Relaxed structures from a DFT study of Sn on N's site at the extrinsic stacking fault on (0001) in GaN (P63mc)

They can include metastable forms and reference structures, such as a clean host or a free molecule. Learned potentials proposed many of the starting structures, and made any amorphous part.

A guest at one site (Ga132N131Sn, charge -1), relaxed in r2SCAN:
264
Lattice="9.551 -5.5143 0 0 11.0286 0 0 0 28.5262" pbc="T T T"
N 7.952 -2.753 1.917
N 3.184 -0.006 1.919
N 6.374 -0.004 1.907
N 9.544 0.004 1.917
N 1.587 2.76 1.919
N 4.781 2.76 1.919
N 7.967 2.762 1.917
N 3.184 5.521 1.907
N 6.376 5.518 1.917
N 9.545 5.51 1.907
N 1.593 8.262 1.917
N 4.775 8.262 1.917
Ga 9.538 -3.683 2.549
Ga 4.789 -0.928 2.549
Ga 6.381 1.831 2.549
Ga 1.591 4.61 2.549
Ga 4.777 4.61 2.549
Ga 1.579 10.101 2.549
Ga 6.368 -3.676 2.576
Ga 7.959 -0.919 2.576
Ga 3.184 1.838 2.553
Ga 7.96 4.595 2.576
Ga 0 7.352 2.576
Ga 3.184 7.352 2.576
N 6.368 -3.676 4.517
N 9.523 -3.69 4.48
N 4.802 -0.937 4.48
N 7.959 -0.919 4.52
N 3.184 1.838 4.497
N 6.396 1.824 4.48
N 1.59 4.626 4.48
N 4.778 4.626 4.48
N 7.96 4.596 4.52
N 0 7.352 4.517
N 3.184 7.351 4.52
N 1.566 10.092 4.48
Ga 3.184 -0.051 5.071
Ga 1.548 2.782 5.071
Ga 4.82 2.782 5.071
Ga 7.955 -2.756 5.173
Ga 0.004 0.002 5.173
Ga 6.364 0.002 5.173
Ga 9.548 0.003 5.173
Ga 7.964 2.758 5.173
Ga 3.184 5.509 5.173
Ga 6.371 5.517 5.173
Ga 1.591 8.267 5.173
Ga 4.777 8.267 5.173
N 3.184 -0.089 6.974
N 1.516 2.801 6.974
N 4.853 2.801 6.974
N 7.948 -2.748 7.115
N 0.021 0.011 7.127
N 6.347 0.012 7.127
N 9.537 0.005 7.115
N 7.971 2.767 7.115
N 3.184 5.491 7.127
N 6.382 5.519 7.115
N 1.595 8.257 7.115
N 4.773 8.257 7.115
Ga 3.184 1.838 7.374
Ga 6.368 -3.676 7.767
Ga 1.617 -0.925 7.773
Ga 4.751 -0.925 7.773
Ga 7.943 -0.91 7.77
Ga 0.008 1.862 7.773
Ga 6.361 1.862 7.773
Ga 1.575 4.576 7.773
Ga 4.793 4.577 7.773
Ga 7.976 4.605 7.77
Ga 3.184 7.333 7.77
Ga 0 7.352 7.767
N 6.368 -3.676 9.715
N 9.407 -3.648 9.729
N 4.823 -1.057 9.729
N 7.918 -0.895 9.725
Sn 3.184 1.838 9.717
N 6.512 1.866 9.729
N 8.001 4.619 9.725
N 1.496 4.705 9.729
N 4.872 4.706 9.729
N 3.184 7.304 9.725
N 0.001 7.352 9.715
N 1.544 9.971 9.729
Ga 7.876 -2.714 10.376
Ga 0.048 0.027 10.356
Ga 6.32 0.028 10.356
Ga 9.472 0.05 10.376
Ga 8.043 2.8 10.376
Ga 3.184 5.459 10.356
Ga 6.447 5.564 10.376
Ga 1.588 8.177 10.376
Ga 4.78 8.178 10.376
Ga 3.183 -0.344 10.526
Ga 1.294 2.929 10.526
Ga 5.074 2.929 10.526
N 7.932 -2.734 12.346
N 0.018 0.01 12.326
N 6.35 0.01 12.326
N 9.518 0.012 12.346
N 7.987 2.78 12.346
N 3.184 5.494 12.326
N 6.401 5.526 12.346
N 1.599 8.236 12.346
N 4.769 8.236 12.346
N 3.184 -0.098 12.483
N 1.507 2.806 12.483
N 4.861 2.806 12.483
Ga 7.984 -4.574 12.972
Ga 6.337 -1.828 12.972
Ga 1.6 0.923 12.982
Ga 4.768 0.923 12.981
Ga 7.935 0.94 12.972
Ga 3.184 3.667 12.981
Ga 1.586 6.401 12.972
Ga 4.782 6.401 12.972
Ga 0.031 9.2 12.972
Ga 9.483 -1.799 13.056
Ga 6.437 3.716 13.056
Ga 3.184 9.111 13.056
N 7.971 -4.586 14.936
N 6.354 -1.834 14.936
N 7.948 0.928 14.936
N 1.589 6.419 14.936
N 4.778 6.419 14.936
N 0.014 9.195 14.936
N 9.518 -1.819 14.998
N 1.591 0.918 14.956
N 4.777 0.918 14.956
N 3.184 3.677 14.956
N 6.401 3.695 14.998
N 3.184 9.152 14.998
Ga 6.368 -3.677 15.56
Ga 1.6 -0.919 15.583
Ga 4.768 -0.919 15.583
Ga 7.931 -0.903 15.593
Ga 0.005 1.844 15.583
Ga 3.184 1.838 15.578
Ga 6.363 1.844 15.583
Ga 1.589 4.588 15.583
Ga 4.779 4.588 15.583
Ga 7.988 4.612 15.593
Ga 3.184 7.319 15.593
Ga 0 7.352 15.561
N 6.368 -3.677 17.522
N 1.593 -0.92 17.54
N 4.775 -0.92 17.54
N 7.947 -0.913 17.545
N 0 1.839 17.54
N 3.184 1.838 17.538
N 6.368 1.839 17.54
N 1.591 4.595 17.54
N 4.777 4.595 17.54
N 7.971 4.602 17.545
N 3.184 7.338 17.545
N 0 7.352 17.522
Ga 7.957 -2.756 18.164
Ga 0.008 0.004 18.176
Ga 3.184 0 18.169
Ga 6.36 0.004 18.176
Ga 9.549 0.001 18.164
Ga 1.592 2.757 18.169
Ga 4.775 2.757 18.169
Ga 7.962 2.758 18.164
Ga 3.184 5.505 18.176
Ga 6.37 5.515 18.164
Ga 1.592 8.268 18.164
Ga 4.776 8.268 18.164
N 4.776 -2.759 20.116
N 7.958 -2.757 20.116
N 0.003 0.001 20.125
N 3.184 0 20.12
N 6.365 0.001 20.125
N 1.592 2.757 20.12
N 4.776 2.757 20.12
N 7.96 2.757 20.116
N -0.001 5.515 20.116
N 3.184 5.511 20.125
N 6.368 5.515 20.116
N 1.592 8.27 20.116
Ga 6.368 -3.677 20.749
Ga 7.959 -0.919 20.748
Ga 7.96 4.595 20.748
Ga 0 7.352 20.749
Ga 3.184 7.351 20.748
Ga 1.593 -0.921 20.751
Ga 4.774 -0.921 20.751
Ga 0 1.839 20.751
Ga 3.184 1.838 20.752
Ga 6.368 1.839 20.751
Ga 1.59 4.595 20.751
Ga 4.777 4.595 20.751
N 6.368 -3.676 22.697
N 1.593 -0.92 22.699
N 4.775 -0.92 22.699
N 7.959 -0.919 22.697
N 0 1.839 22.699
N 3.184 1.838 22.7
N 6.368 1.839 22.699
N 1.591 4.595 22.699
N 4.776 4.595 22.699
N 7.96 4.595 22.697
N 0 7.352 22.697
N 3.184 7.352 22.697
Ga 4.776 -2.758 23.332
Ga 7.959 -2.757 23.332
Ga 0 0 23.332
Ga 3.184 0 23.335
Ga 6.367 0 23.332
Ga 1.592 2.757 23.335
Ga 4.776 2.757 23.335
Ga 7.96 2.757 23.332
Ga 0 5.514 23.332
Ga 3.184 5.514 23.332
Ga 6.368 5.514 23.332
Ga 1.592 8.271 23.332
N 4.776 -2.757 25.277
N 7.959 -2.758 25.277
N 0.001 0 25.278
N 3.184 0 25.28
N 6.367 0 25.278
N 1.592 2.757 25.28
N 4.776 2.757 25.28
N 7.96 2.757 25.277
N 0 5.514 25.277
N 3.184 5.514 25.278
N 6.367 5.514 25.277
N 1.592 8.271 25.277
Ga 6.368 -3.676 25.916
Ga 1.592 -0.92 25.918
Ga 4.776 -0.92 25.918
Ga 7.96 -0.92 25.914
Ga -0.001 1.838 25.918
Ga 3.184 1.838 25.92
Ga 6.368 1.838 25.918
Ga 1.591 4.595 25.918
Ga 4.777 4.595 25.918
Ga 7.959 4.595 25.914
Ga 0 7.352 25.916
Ga 3.184 7.353 25.914
N 6.368 -3.676 27.858
N 9.549 -3.676 27.861
N 4.776 -0.921 27.861
N 7.961 -0.92 27.855
N 3.184 1.838 27.864
N 6.37 1.839 27.861
N 1.59 4.596 27.861
N 4.778 4.596 27.861
N 7.958 4.594 27.855
N 0 7.352 27.858
N 3.184 7.354 27.855
N 1.592 10.107 27.861
Ga 7.956 -2.755 28.503
Ga 3.184 -0.002 28.503
Ga 6.371 -0.002 28.496
Ga 9.548 0.002 28.503
Ga 1.59 2.758 28.503
Ga 4.778 2.758 28.503
Ga 7.963 2.759 28.503
Ga 3.184 5.518 28.496
Ga 6.371 5.516 28.503
Ga 9.548 5.512 28.496
Ga 1.592 8.267 28.503
Ga 4.775 8.267 28.503

A guest at one site (Ga132N131Sn, charge -1), relaxed in r2SCAN:
264
Lattice="9.551 -5.5143 0 0 11.0286 0 0 0 28.5262" pbc="T T T"
Ga 4.792 -2.767 -0.001
Ga 4.76 2.748 -0.001
Ga 0.001 5.532 -0.001
Sn 0 0 1.904
N 6.368 0 1.934
N 3.184 5.514 1.934
N 4.813 -2.779 1.957
N 7.906 -2.621 1.952
N 3.329 -0.022 1.952
N 7.868 2.642 1.952
N 4.739 2.736 1.957
N 1.646 2.893 1.952
N 6.223 5.492 1.952
N 0 5.557 1.957
N 1.683 8.157 1.952
Ga 6.412 -3.702 2.595
Ga 4.859 -0.955 2.603
Ga 7.949 -0.83 2.603
Ga 3.14 1.812 2.595
Ga 6.296 1.784 2.603
Ga 4.693 4.559 2.603
Ga 1.603 4.685 2.603
Ga 3.256 7.298 2.603
Ga 0 7.403 2.595
Ga 1.888 -1.089 2.732
Ga 0.001 2.179 2.732
Ga 7.665 4.424 2.732
N 6.377 -3.682 4.568
N 4.797 -0.928 4.569
N 7.957 -0.896 4.569
N 3.175 1.832 4.568
N 6.349 1.825 4.569
N 1.595 4.618 4.569
N 4.755 4.586 4.569
N 3.203 7.339 4.569
N 0 7.363 4.568
N 1.673 -0.966 4.683
N 0.001 1.931 4.683
N 7.879 4.549 4.683
Ga 0 0 5.108
Ga 4.784 -2.762 5.202
Ga 7.935 -2.728 5.243
Ga 3.222 0.007 5.243
Ga 6.368 0 5.217
Ga 7.946 2.721 5.243
Ga 1.617 2.787 5.243
Ga 4.768 2.752 5.202
Ga 0 5.524 5.202
Ga 3.184 5.514 5.217
Ga 6.33 5.521 5.243
Ga 1.606 8.235 5.243
N 0 0 7.119
N 4.774 -2.756 7.164
N 7.942 -2.747 7.192
N 3.202 0.01 7.192
N 6.368 0 7.172
N 7.959 2.737 7.192
N 1.61 2.767 7.192
N 4.778 2.758 7.164
N 0 5.512 7.164
N 3.184 5.514 7.172
N 6.35 5.524 7.192
N 1.593 8.251 7.192
Ga 6.359 -3.671 7.814
Ga 1.587 -0.916 7.767
Ga 4.781 -0.923 7.807
Ga 7.96 -0.913 7.807
Ga 0 1.832 7.767
Ga 3.193 1.843 7.814
Ga 6.362 1.835 7.807
Ga 1.592 4.602 7.807
Ga 4.77 4.591 7.807
Ga 7.965 4.598 7.767
Ga 0 7.342 7.814
Ga 3.19 7.35 7.807
N 1.592 -0.919 9.734
N 0.001 1.837 9.734
N 7.961 4.596 9.734
N 6.366 -3.675 9.763
N 4.779 -0.923 9.758
N 7.961 -0.915 9.758
N 3.186 1.839 9.763
N 6.363 1.837 9.758
N 1.591 4.599 9.758
N 4.773 4.592 9.758
N 0.001 7.35 9.763
N 3.189 7.351 9.758
Ga 4.777 -2.758 10.389
Ga 7.964 -2.758 10.374
Ga 0 0 10.364
Ga 3.181 -0.003 10.374
Ga 6.368 0 10.386
Ga 1.588 2.756 10.374
Ga 4.775 2.756 10.389
Ga 7.958 2.761 10.374
Ga 0.001 5.515 10.389
Ga 3.184 5.514 10.386
Ga 6.371 5.511 10.374
Ga 1.594 8.276 10.374
N 4.777 -2.758 12.34
N 7.962 -2.758 12.33
N 0.001 0 12.323
N 3.183 -0.002 12.33
N 6.368 0 12.337
N 1.591 2.757 12.33
N 4.776 2.757 12.34
N 7.959 2.759 12.33
N 0.001 5.515 12.34
N 3.184 5.514 12.337
N 6.369 5.512 12.33
N 1.593 8.273 12.33
Ga 7.961 -4.596 12.961
Ga 3.184 -1.838 12.967
Ga 6.37 -1.839 12.966
Ga 1.591 0.918 12.961
Ga 4.774 0.917 12.966
Ga 7.96 0.921 12.966
Ga 0.001 3.675 12.967
Ga 3.182 3.675 12.966
Ga 6.369 3.676 12.967
Ga 1.593 6.436 12.966
Ga 4.778 6.431 12.966
Ga 0.001 9.192 12.961
N 7.961 -4.596 14.913
N 3.184 -1.838 14.917
N 6.369 -1.839 14.916
N 1.592 0.918 14.913
N 4.775 0.918 14.916
N 7.96 0.92 14.916
N 0.001 3.675 14.917
N 3.183 3.675 14.916
N 6.369 3.676 14.917
N 1.593 6.434 14.916
N 4.777 6.432 14.916
N 0.001 9.191 14.913
Ga 6.369 -3.677 15.551
Ga 1.592 -0.919 15.551
Ga 4.776 -0.92 15.551
Ga 7.96 -0.919 15.551
Ga 0.001 1.837 15.551
Ga 3.183 1.837 15.551
Ga 6.368 1.838 15.551
Ga 1.592 4.595 15.551
Ga 4.776 4.594 15.551
Ga 7.96 4.595 15.551
Ga 0.001 7.354 15.551
Ga 3.185 7.352 15.551
N 6.369 -3.677 17.499
N 1.592 -0.919 17.499
N 4.776 -0.919 17.497
N 7.96 -0.919 17.497
N 0.001 1.837 17.499
N 3.183 1.837 17.499
N 6.368 1.838 17.497
N 1.593 4.595 17.497
N 4.776 4.595 17.497
N 7.96 4.595 17.499
N 0.001 7.353 17.499
N 3.184 7.352 17.497
Ga 4.776 -2.757 18.137
Ga 7.96 -2.757 18.14
Ga 0.001 0 18.142
Ga 3.185 -0.001 18.14
Ga 6.368 0 18.139
Ga 1.592 2.758 18.14
Ga 4.777 2.757 18.137
Ga 7.959 2.757 18.14
Ga 0.001 5.514 18.137
Ga 3.184 5.514 18.139
Ga 6.368 5.513 18.14
Ga 1.593 8.271 18.14
N 4.775 -2.757 20.077
N 7.96 -2.755 20.083
N 0.001 0 20.086
N 3.186 -0.001 20.083
N 6.368 0 20.08
N 1.593 2.759 20.083
N 4.777 2.757 20.077
N 7.958 2.756 20.083
N 0.001 5.513 20.077
N 3.184 5.514 20.08
N 6.366 5.513 20.083
N 1.594 8.27 20.083
Ga 6.365 -3.675 20.718
Ga 1.595 -0.921 20.725
Ga 4.78 -0.922 20.725
Ga 7.96 -0.915 20.725
Ga 0.001 1.84 20.725
Ga 3.187 1.839 20.718
Ga 6.364 1.836 20.725
Ga 1.592 4.599 20.725
Ga 4.773 4.592 20.725
Ga 7.958 4.594 20.725
Ga 0.001 7.349 20.718
Ga 3.188 7.35 20.725
N 6.361 -3.673 22.654
N 1.598 -0.923 22.668
N 4.784 -0.924 22.665
N 7.96 -0.91 22.665
N 0.001 1.844 22.668
N 3.191 1.842 22.654
N 6.36 1.833 22.665
N 1.592 4.604 22.665
N 4.768 4.59 22.665
N 7.954 4.592 22.668
N 0.001 7.344 22.654
N 3.193 7.348 22.665
Ga 4.776 -2.758 23.325
Ga 7.946 -2.749 23.297
Ga 0.001 0 23.302
Ga 3.199 0.007 23.297
Ga 6.368 0 23.326
Ga 7.959 2.741 23.297
Ga 1.606 2.766 23.297
Ga 4.776 2.757 23.325
Ga 0.001 5.514 23.325
Ga 3.184 5.514 23.326
Ga 6.354 5.521 23.297
Ga 1.593 8.255 23.297
N 7.932 -2.739 25.228
N 0.001 0 25.246
N 3.214 0.014 25.228
N 7.958 2.724 25.228
N 1.62 2.775 25.228
N 6.338 5.529 25.228
N 1.595 8.238 25.228
N 4.776 -2.757 25.268
N 6.368 0 25.267
N 4.776 2.757 25.268
N 0.001 5.514 25.268
N 3.184 5.514 25.267
Ga 1.64 -0.946 25.815
Ga 0.001 1.892 25.815
Ga 7.913 4.568 25.815
Ga 6.371 -3.678 25.922
Ga 4.781 -0.921 25.923
Ga 7.959 -0.915 25.923
Ga 3.182 1.836 25.922
Ga 6.364 1.835 25.923
Ga 1.593 4.6 25.923
Ga 4.772 4.593 25.923
Ga 3.188 7.349 25.923
Ga 0.001 7.355 25.922
N 1.673 -0.966 27.717
N 0.001 1.931 27.717
N 7.879 4.548 27.717
N 6.386 -3.687 27.876
N 4.787 -0.929 27.866
N 7.963 -0.905 27.866
N 3.166 1.827 27.876
N 6.354 1.834 27.866
N 1.589 4.609 27.866
N 4.766 4.585 27.866
N 3.198 7.348 27.866
N 0.001 7.373 27.876
Ga 0.001 0 28.095
Ga 7.983 -2.753 28.522
Ga 3.177 -0.022 28.522
Ga 6.368 0 28.515
Ga 1.57 2.761 28.522
Ga 7.945 2.775 28.522
Ga 3.184 5.514 28.515
Ga 6.376 5.492 28.522
Ga 1.607 8.289 28.522

A guest at one site (Ga132N131Sn, charge -1), relaxed in r2SCAN:
264
Lattice="9.551 -5.5143 0 0 11.0286 0 0 0 28.5262" pbc="T T T"
Ga 7.876 -2.721 0.01
Ga 0.044 0.025 0.003
Ga 6.323 0.026 0.003
Ga 9.479 0.054 0.01
Ga 8.042 2.793 0.01
Ga 3.184 5.463 0.003
Ga 6.44 5.569 0.01
Ga 1.581 8.182 0.01
Ga 4.786 8.182 0.01
Ga 3.183 -0.341 0.14
Ga 1.296 2.927 0.139
Ga 5.071 2.928 0.14
N 7.938 -2.748 1.977
N 0.009 0.006 1.975
N 6.358 0.006 1.975
N 9.533 0.013 1.977
N 7.98 2.766 1.977
N 3.184 5.503 1.975
N 6.386 5.528 1.977
N 1.589 8.249 1.977
N 4.778 8.249 1.977
N 3.184 -0.093 2.09
N 1.511 2.804 2.09
N 4.856 2.804 2.09
Ga 3.184 1.838 2.516
Ga 6.367 -3.676 2.624
Ga 7.951 -0.914 2.61
Ga 7.967 4.6 2.61
Ga 3.184 7.343 2.61
Ga 0 7.352 2.624
Ga 9.513 -3.683 2.65
Ga 4.8 -0.949 2.65
Ga 6.405 1.832 2.651
Ga 1.579 4.631 2.65
Ga 4.789 4.631 2.651
Ga 1.567 10.08 2.651
N 3.184 1.838 4.527
N 6.367 -3.676 4.579
N 9.533 -3.686 4.599
N 4.793 -0.929 4.599
N 7.962 -0.92 4.571
N 6.385 1.828 4.599
N 1.592 4.616 4.599
N 4.776 4.616 4.599
N 7.957 4.594 4.572
N 0 7.352 4.579
N 3.184 7.355 4.571
N 1.574 10.099 4.599
Ga 7.954 -2.753 5.214
Ga 3.184 0.006 5.175
Ga 6.376 -0.005 5.221
Ga 9.545 0.003 5.214
Ga 1.597 2.754 5.175
Ga 4.77 2.754 5.175
Ga 7.965 2.761 5.214
Ga 3.184 5.525 5.221
Ga 6.373 5.517 5.214
Ga 9.542 5.509 5.221
Ga 1.592 8.265 5.214
Ga 4.775 8.265 5.214
N 3.184 0.001 7.142
N 1.593 2.757 7.142
N 4.775 2.757 7.142
N 7.956 -2.754 7.166
N 6.37 -0.001 7.17
N 9.547 0.001 7.166
N 7.962 2.76 7.166
N 3.184 5.517 7.17
N 6.372 5.515 7.166
N 9.549 5.513 7.17
N 1.593 8.267 7.166
N 4.774 8.267 7.166
Ga 6.367 -3.676 7.795
Ga 1.596 -0.918 7.783
Ga 4.771 -0.918 7.783
Ga 7.958 -0.919 7.798
Ga 0.003 1.841 7.783
Ga 3.184 1.838 7.774
Ga 6.364 1.841 7.783
Ga 1.591 4.591 7.783
Ga 4.776 4.591 7.783
Ga 7.96 4.596 7.798
Ga 0 7.352 7.795
Ga 3.184 7.352 7.798
N 6.367 -3.676 9.744
N 1.593 -0.919 9.737
N 4.774 -0.919 9.737
N 7.959 -0.919 9.746
N 0.001 1.839 9.737
N 3.184 1.838 9.73
N 6.366 1.839 9.737
N 1.591 4.594 9.737
N 4.776 4.594 9.737
N 7.959 4.595 9.746
N 0 7.352 9.744
N 3.184 7.353 9.746
Ga 4.775 -2.755 10.371
Ga 7.961 -2.758 10.371
Ga 0.002 0.001 10.368
Ga 3.184 0.002 10.366
Ga 6.365 0.001 10.368
Ga 1.593 2.756 10.366
Ga 4.774 2.756 10.366
Ga 7.958 2.756 10.371
Ga 0.001 5.513 10.371
Ga 3.184 5.512 10.368
Ga 6.366 5.513 10.371
Ga 1.592 8.273 10.371
N 4.775 -2.756 12.321
N 7.96 -2.758 12.321
N 0.001 0.001 12.319
N 3.184 0.001 12.318
N 6.366 0.001 12.319
N 1.593 2.757 12.318
N 4.774 2.757 12.318
N 7.958 2.757 12.321
N 0.001 5.514 12.321
N 3.184 5.513 12.319
N 6.367 5.514 12.321
N 1.592 8.272 12.321
Ga 7.959 -4.596 12.956
Ga 3.184 -1.837 12.955
Ga 6.368 -1.838 12.956
Ga 1.592 0.919 12.956
Ga 4.775 0.919 12.956
Ga 7.959 0.919 12.956
Ga 0.001 3.675 12.955
Ga 3.184 3.676 12.956
Ga 6.366 3.675 12.955
Ga 1.592 6.433 12.956
Ga 4.775 6.433 12.956
Ga 0 9.191 12.956
N 7.959 -4.595 14.903
N 3.184 -1.837 14.902
N 6.367 -1.838 14.903
N 1.592 0.919 14.905
N 4.775 0.919 14.905
N 7.959 0.919 14.903
N 0.001 3.676 14.902
N 3.184 3.676 14.905
N 6.366 3.676 14.902
N 1.592 6.433 14.903
N 4.775 6.433 14.903
N 0 9.191 14.903
Ga 6.367 -3.676 15.542
Ga 1.592 -0.92 15.543
Ga 4.775 -0.92 15.543
Ga 7.96 -0.92 15.54
Ga -0.001 1.838 15.543
Ga 3.184 1.838 15.545
Ga 6.368 1.838 15.543
Ga 1.591 4.596 15.543
Ga 4.776 4.596 15.543
Ga 7.958 4.595 15.54
Ga 0 7.352 15.542
Ga 3.184 7.354 15.54
N 6.367 -3.676 17.485
N 9.549 -3.675 17.488
N 4.775 -0.921 17.488
N 7.96 -0.92 17.483
N 3.184 1.838 17.491
N 6.369 1.839 17.488
N 1.59 4.596 17.488
N 4.777 4.596 17.488
N 7.958 4.594 17.483
N 0 7.352 17.485
N 3.184 7.354 17.483
N 1.592 10.107 17.488
Ga 7.955 -2.755 18.133
Ga 3.183 -0.002 18.133
Ga 6.37 -0.002 18.126
Ga 9.547 0.002 18.133
Ga 1.59 2.758 18.133
Ga 4.777 2.758 18.133
Ga 7.963 2.76 18.133
Ga 3.183 5.518 18.126
Ga 6.371 5.516 18.133
Ga 9.548 5.512 18.126
Ga 1.592 8.267 18.133
Ga 4.775 8.267 18.133
N 7.951 -2.752 20.072
N 3.184 -0.006 20.076
N 6.374 -0.004 20.062
N 9.543 0.005 20.072
N 1.586 2.76 20.076
N 4.781 2.76 20.076
N 7.967 2.762 20.072
N 3.183 5.522 20.062
N 6.375 5.519 20.072
N 9.544 5.51 20.062
N 1.592 8.262 20.072
N 4.775 8.262 20.072
Ga 6.367 -3.676 20.733
Ga 9.536 -3.683 20.704
Ga 4.789 -0.928 20.704
Ga 7.959 -0.919 20.732
Ga 3.184 1.838 20.709
Ga 6.382 1.831 20.704
Ga 1.591 4.611 20.704
Ga 4.776 4.612 20.704
Ga 7.959 4.595 20.732
Ga 0 7.352 20.733
Ga 3.184 7.352 20.732
Ga 1.578 10.101 20.704
N 9.521 -3.691 22.635
N 4.803 -0.937 22.635
N 6.397 1.824 22.635
N 1.59 4.628 22.635
N 4.778 4.628 22.635
N 1.564 10.091 22.635
N 6.367 -3.676 22.675
N 7.959 -0.919 22.676
N 3.184 1.838 22.654
N 7.959 4.595 22.676
N 0 7.352 22.675
N 3.184 7.352 22.676
Ga 3.184 -0.054 23.222
Ga 1.545 2.784 23.222
Ga 4.823 2.784 23.222
Ga 7.955 -2.755 23.33
Ga 0.003 0.002 23.33
Ga 6.364 0.002 23.33
Ga 9.547 0.003 23.331
Ga 7.963 2.759 23.331
Ga 3.184 5.511 23.33
Ga 6.371 5.517 23.331
Ga 1.591 8.267 23.331
Ga 4.776 8.267 23.331
N 3.183 -0.093 25.125
N 1.511 2.804 25.125
N 4.856 2.804 25.125
N 7.949 -2.747 25.273
N 0.018 0.01 25.283
N 6.349 0.011 25.283
N 9.537 0.004 25.273
N 7.97 2.767 25.273
N 3.184 5.493 25.283
N 6.381 5.518 25.273
N 1.595 8.257 25.273
N 4.772 8.257 25.273
Ga 3.184 1.838 25.502
Ga 6.367 -3.676 25.922
Ga 1.615 -0.923 25.93
Ga 4.753 -0.923 25.93
Ga 7.943 -0.91 25.933
Ga 0.008 1.86 25.93
Ga 6.359 1.86 25.93
Ga 1.577 4.577 25.93
Ga 4.79 4.578 25.93
Ga 7.975 4.604 25.933
Ga 3.184 7.334 25.933
Ga 0 7.352 25.922
Sn 3.184 1.838 27.838
N 6.367 -3.676 27.868
N 9.405 -3.655 27.886
N 4.829 -1.055 27.886
N 7.922 -0.898 27.891
N 6.512 1.86 27.886
N 7.996 4.617 27.891
N 1.501 4.71 27.886
N 4.867 4.711 27.886
N 3.184 7.31 27.891
N 0 7.352 27.868
N 1.538 9.973 27.886
